Relaxed structures: Fm-3m PbSe(100) on P63/mmc BN(0001)

4 cells of PbSe(100) on 14 of BN(0001), with [011] along [1-100]; the film is strained by +0.8% and −0.3% in the plane and +0.2% along its normal. The learned potential PET-MAD placed the film on the substrate, for up to three pairs of terminations. DFT then relaxed up to 6 Å on each side of the interface, with the rest of the substrate held and the rest of the film rigid, and the same atoms of each slab alone.

The interface (84 B, 84 N, 32 Pb and 32 Se atoms), relaxed in r2SCAN+rVV10:
232
Lattice="0 4.3341 0 -17.516 0 0 0 0 56" pbc="T T F"
N -16.248 0.723 7.214
N -13.746 0.723 7.214
N -11.244 0.723 7.214
N -8.742 0.723 7.214
N -6.239 0.723 7.214
N -3.737 0.723 7.214
N -1.235 0.723 7.214
B -17.499 1.445 7.214
B -14.997 1.445 7.214
B -12.495 1.445 7.214
B -9.992 1.445 7.214
B -7.49 1.445 7.214
B -4.988 1.445 7.214
B -2.486 1.445 7.214
N -17.5 2.89 7.214
N -14.997 2.89 7.214
N -12.495 2.89 7.214
N -9.993 2.89 7.214
N -7.49 2.89 7.214
N -4.988 2.89 7.214
N -2.486 2.89 7.214
B -16.248 3.612 7.214
B -13.746 3.612 7.214
B -11.244 3.612 7.214
B -8.741 3.612 7.214
B -6.239 3.612 7.214
B -3.737 3.612 7.214
B -1.234 3.612 7.214
B -16.274 0.713 10.537
B -13.772 0.713 10.537
B -11.27 0.713 10.537
B -8.768 0.713 10.537
B -6.265 0.713 10.537
B -3.763 0.713 10.537
B -1.261 0.713 10.537
N -15.023 1.436 10.537
N -12.521 1.436 10.537
N -10.019 1.436 10.537
N -7.517 1.436 10.537
N -5.014 1.436 10.537
N -2.512 1.436 10.537
N -0.01 1.436 10.537
B -15.023 2.88 10.537
B -12.521 2.88 10.537
B -10.019 2.88 10.537
B -7.516 2.88 10.537
B -5.014 2.88 10.537
B -2.512 2.88 10.537
B -0.01 2.88 10.537
N -16.275 3.603 10.537
N -13.772 3.603 10.537
N -11.27 3.603 10.537
N -8.768 3.603 10.537
N -6.266 3.603 10.537
N -3.763 3.603 10.537
N -1.261 3.603 10.537
N -16.265 0.722 13.906
N -13.763 0.722 13.906
N -11.26 0.722 13.906
N -8.758 0.722 13.906
N -6.256 0.722 13.906
N -3.753 0.722 13.906
N -1.251 0.722 13.906
B -15.014 1.445 13.906
B -12.511 1.445 13.906
B -10.009 1.445 13.906
B -7.507 1.445 13.906
B -5.005 1.445 13.906
B -2.502 1.445 13.906
B 0 1.445 13.906
N -15.014 2.889 13.906
N -12.511 2.889 13.906
N -10.009 2.889 13.906
N -7.507 2.889 13.906
N -5.005 2.889 13.906
N -2.502 2.889 13.906
N 0 2.889 13.906
B -16.265 3.612 13.906
B -13.763 3.612 13.906
B -11.26 3.612 13.906
B -8.758 3.612 13.906
B -6.256 3.612 13.906
B -3.753 3.612 13.906
B -1.251 3.612 13.906
B -16.265 0.722 17.141
B -13.763 0.722 17.141
B -11.26 0.722 17.141
B -8.758 0.722 17.141
B -6.256 0.722 17.141
B -3.753 0.722 17.141
B -1.251 0.722 17.141
N -15.014 1.445 17.141
N -12.511 1.445 17.141
N -10.009 1.445 17.141
N -7.507 1.445 17.141
N -5.005 1.445 17.141
N -2.502 1.445 17.141
N 0 1.445 17.141
B -15.014 2.889 17.141
B -12.511 2.889 17.141
B -10.009 2.889 17.141
B -7.507 2.889 17.141
B -5.005 2.889 17.141
B -2.502 2.889 17.141
B 0 2.889 17.141
N -16.265 3.612 17.141
N -13.763 3.612 17.141
N -11.26 3.612 17.141
N -8.758 3.612 17.141
N -6.256 3.612 17.141
N -3.753 3.612 17.141
N -1.251 3.612 17.141
N -16.273 0.747 20.484
N -13.771 0.746 20.485
N -11.268 0.745 20.487
N -8.767 0.744 20.485
N -6.263 0.745 20.484
N -3.761 0.746 20.482
N -1.259 0.748 20.482
B -15.022 1.468 20.486
B -12.52 1.467 20.486
B -10.017 1.466 20.486
B -7.515 1.467 20.485
B -5.012 1.469 20.484
B -2.51 1.47 20.482
B -0.007 1.47 20.484
N -15.022 2.913 20.486
N -12.52 2.912 20.487
N -10.017 2.911 20.486
N -7.515 2.912 20.485
N -5.011 2.913 20.483
N -2.51 2.914 20.484
N -0.008 2.915 20.483
B -16.273 3.637 20.485
B -13.771 3.635 20.485
B -11.268 3.634 20.487
B -8.766 3.634 20.486
B -6.263 3.634 20.484
B -3.761 3.636 20.483
B -1.259 3.637 20.483
B -16.285 0.783 23.812
B -13.78 0.781 23.82
B -11.277 0.781 23.815
B -8.776 0.778 23.819
B -6.271 0.781 23.811
B -3.773 0.783 23.81
B -1.268 0.783 23.811
N -15.032 1.505 23.82
N -12.528 1.504 23.811
N -10.026 1.503 23.808
N -7.524 1.503 23.82
N -5.023 1.506 23.789
N -2.521 1.505 23.822
N -0.018 1.505 23.793
B -15.029 2.95 23.803
B -12.532 2.948 23.806
B -10.026 2.946 23.806
B -7.527 2.948 23.801
B -5.022 2.95 23.8
B -0.018 2.949 23.802
B -2.52 2.951 23.797
N -16.282 3.672 23.815
N -13.78 3.671 23.792
N -11.278 3.669 23.826
N -8.777 3.668 23.791
N -6.275 3.67 23.811
N -3.771 3.672 23.797
N -1.269 3.672 23.796
Se -13.525 0.442 27.294
Se -9.141 0.444 27.297
Se -4.764 0.445 27.293
Se -0.385 0.444 27.294
Pb -15.715 2.618 27.318
Pb -11.337 2.619 27.323
Pb -6.955 2.619 27.316
Pb -2.579 2.619 27.322
Pb -4.765 0.449 30.202
Pb -13.523 0.452 30.207
Pb -9.148 0.451 30.209
Pb -0.389 0.45 30.205
Se -15.713 2.616 30.209
Se -11.335 2.617 30.214
Se -6.956 2.615 30.208
Se -2.576 2.615 30.212
Se -13.525 0.453 33.377
Se -9.146 0.453 33.377
Se -4.768 0.453 33.377
Se -0.389 0.453 33.377
Pb -15.715 2.62 33.377
Pb -11.336 2.62 33.377
Pb -6.957 2.62 33.377
Pb -2.578 2.62 33.377
Pb -13.525 0.453 36.455
Pb -9.146 0.453 36.455
Pb -4.768 0.453 36.455
Pb -0.389 0.453 36.455
Se -15.715 2.62 36.455
Se -11.336 2.62 36.455
Se -6.957 2.62 36.455
Se -2.578 2.62 36.455
Se -13.525 0.453 39.532
Se -9.146 0.453 39.532
Se -4.768 0.453 39.532
Se -0.389 0.453 39.532
Pb -15.715 2.62 39.532
Pb -11.336 2.62 39.532
Pb -6.957 2.62 39.532
Pb -2.578 2.62 39.532
Pb -13.525 0.453 42.61
Pb -9.146 0.453 42.61
Pb -4.768 0.453 42.61
Pb -0.389 0.453 42.61
Se -15.715 2.62 42.61
Se -11.336 2.62 42.61
Se -6.957 2.62 42.61
Se -2.578 2.62 42.61
Se -13.53 0.448 45.808
Se -9.151 0.448 45.808
Se -4.772 0.448 45.808
Se -0.393 0.448 45.808
Pb -15.718 2.618 45.819
Pb -11.339 2.618 45.819
Pb -6.96 2.618 45.819
Pb -2.581 2.618 45.819
Pb -13.531 0.453 48.691
Pb -9.152 0.453 48.691
Pb -4.773 0.453 48.691
Pb -0.394 0.453 48.691
Se -15.718 2.614 48.711
Se -11.339 2.614 48.711
Se -6.96 2.614 48.711
Se -2.581 2.614 48.711

The strained slab of Fm-3m PbSe(100) alone (32 Pb and 32 Se atoms), relaxed in r2SCAN+rVV10:
64
Lattice="0 4.3341 0 -17.516 0 0 0 0 34.56" pbc="T T F"
Se -13.51 0.467 6.57
Se -9.132 0.467 6.57
Se -4.752 0.467 6.57
Se -0.373 0.468 6.57
Pb -15.75 2.635 6.617
Pb -11.371 2.633 6.618
Pb -6.991 2.632 6.617
Pb -2.612 2.633 6.618
Pb -13.529 0.468 9.482
Pb -9.152 0.468 9.482
Pb -4.772 0.468 9.482
Pb -0.393 0.469 9.482
Se -15.709 2.635 9.499
Se -11.33 2.635 9.499
Se -6.951 2.635 9.499
Se -2.572 2.635 9.499
Se -13.526 0.471 12.667
Se -9.147 0.471 12.667
Se -4.768 0.471 12.667
Se -0.389 0.471 12.667
Pb -15.716 2.638 12.667
Pb -11.337 2.638 12.667
Pb -6.958 2.638 12.667
Pb -2.579 2.638 12.667
Pb -13.526 0.471 15.745
Pb -9.147 0.471 15.745
Pb -4.768 0.471 15.745
Pb -0.389 0.471 15.745
Se -15.716 2.638 15.745
Se -11.337 2.638 15.745
Se -6.958 2.638 15.745
Se -2.579 2.638 15.745
Se -13.526 0.471 18.823
Se -9.147 0.471 18.823
Se -4.768 0.471 18.823
Se -0.389 0.471 18.823
Pb -15.716 2.638 18.823
Pb -11.337 2.638 18.823
Pb -6.958 2.638 18.823
Pb -2.579 2.638 18.823
Pb -13.526 0.471 21.901
Pb -9.147 0.471 21.901
Pb -4.768 0.471 21.901
Pb -0.389 0.471 21.901
Se -15.716 2.638 21.901
Se -11.337 2.638 21.901
Se -6.958 2.638 21.901
Se -2.579 2.638 21.901
Se -13.531 0.466 25.099
Se -9.152 0.466 25.099
Se -4.773 0.466 25.099
Se -0.394 0.466 25.099
Pb -15.719 2.636 25.109
Pb -11.34 2.636 25.109
Pb -6.961 2.636 25.109
Pb -2.582 2.636 25.109
Pb -13.532 0.471 27.982
Pb -9.153 0.471 27.982
Pb -4.774 0.471 27.982
Pb -0.395 0.471 27.982
Se -15.719 2.632 28.002
Se -11.34 2.632 28.002
Se -6.961 2.632 28.002
Se -2.582 2.632 28.002
